Relaxed point defects in SrMg2 (P63/mmc)

Each is one defect in a periodic cell, named by the atoms that it adds and removes. Nearby atoms may have rearranged, and its site needn't be the most stable one. Unless it was free, the lattice is the bulk crystal's, which may come from another functional.

One Sr vacancy (Mg32Sr15), relaxed in PBEsol:
47
Lattice="0 0 10.3179 12.7932 0 0 -6.3966 11.0793 0" pbc="T T T"
Mg 6.397 0 0.001
Mg 3.233 5.56 0.006
Mg 9.56 5.56 0.006
Mg 6.397 11.039 0.006
Sr 6.397 3.666 0.61
Sr -3.174 9.246 0.61
Sr 3.174 9.246 0.61
Mg 1.606 0.888 2.599
Mg 4.788 0.929 2.567
Mg 8.005 0.929 2.567
Mg 11.187 0.888 2.599
Mg 3.232 3.704 2.599
Mg 9.561 3.704 2.599
Mg -1.626 6.487 2.599
Mg 1.626 6.487 2.599
Mg 4.815 6.473 2.579
Mg 7.978 6.473 2.579
Mg 0 9.222 2.567
Mg 6.397 9.212 2.579
Sr 0 3.693 4.35
Sr 6.397 3.687 4.547
Sr -3.193 9.236 4.547
Sr 3.193 9.236 4.547
Mg 6.397 0 5.158
Mg 3.209 5.546 5.153
Mg 9.584 5.546 5.153
Mg 6.397 11.067 5.153
Sr 3.194 1.849 5.797
Sr 9.599 1.849 5.797
Sr 0 7.381 5.797
Sr 6.397 7.386 5.794
Mg 0 1.858 7.667
Mg -1.589 4.611 7.667
Mg 1.589 4.611 7.667
Mg 4.791 4.603 7.747
Mg 8.002 4.603 7.747
Mg -3.183 7.387 7.747
Mg 3.183 7.387 7.747
Mg -4.789 10.168 7.747
Mg 4.789 10.168 7.747
Mg 6.397 1.847 7.761
Mg -1.6 10.156 7.761
Mg 1.6 10.156 7.761
Sr 3.039 1.939 9.746
Sr 9.754 1.939 9.746
Sr 0 7.202 9.746
Sr 6.397 7.386 9.689

One Mg vacancy (Mg31Sr16), relaxed in PBEsol:
47
Lattice="0 0 10.3179 12.7932 0 0 -6.3966 11.0793 0" pbc="T T T"
Mg 0.003 0.005 0.002
Mg 6.394 0.005 0.002
Mg -3.198 5.538 0.002
Sr -0.007 3.694 0.612
Sr 6.404 3.694 0.612
Sr -3.198 9.225 0.623
Sr 3.198 9.247 0.635
Mg 1.616 0.888 2.579
Mg 4.781 0.888 2.579
Mg 7.988 0.938 2.579
Mg 11.202 0.938 2.579
Mg 9.595 3.69 2.579
Mg -1.584 6.447 2.579
Mg 7.981 6.447 2.579
Mg 1.608 6.453 2.579
Mg 4.788 6.453 2.579
Mg 0.006 9.219 2.579
Mg 6.391 9.219 2.579
Sr -0.007 3.694 4.547
Sr 6.404 3.694 4.547
Sr -3.198 9.225 4.536
Sr 3.198 9.247 4.524
Mg 0.003 0.005 5.157
Mg 6.394 0.005 5.157
Mg -3.198 5.538 5.157
Mg 3.198 5.569 5.171
Sr 3.198 1.838 5.796
Sr 9.595 1.852 5.783
Sr 0.009 7.384 5.783
Sr 6.388 7.384 5.783
Mg 0.006 1.853 7.738
Mg 6.391 1.853 7.738
Mg -1.593 4.62 7.738
Mg 1.601 4.608 7.738
Mg 4.796 4.608 7.738
Mg 7.989 4.62 7.738
Mg -3.198 7.389 7.738
Mg 3.198 7.425 7.738
Mg -4.793 10.154 7.738
Mg -1.604 10.154 7.738
Mg 1.601 10.16 7.738
Mg 4.796 10.16 7.738
Sr 3.198 1.838 9.681
Sr 9.595 1.852 9.694
Sr 0.009 7.384 9.694
Sr 6.388 7.384 9.694
Mg 3.198 5.569 10.305
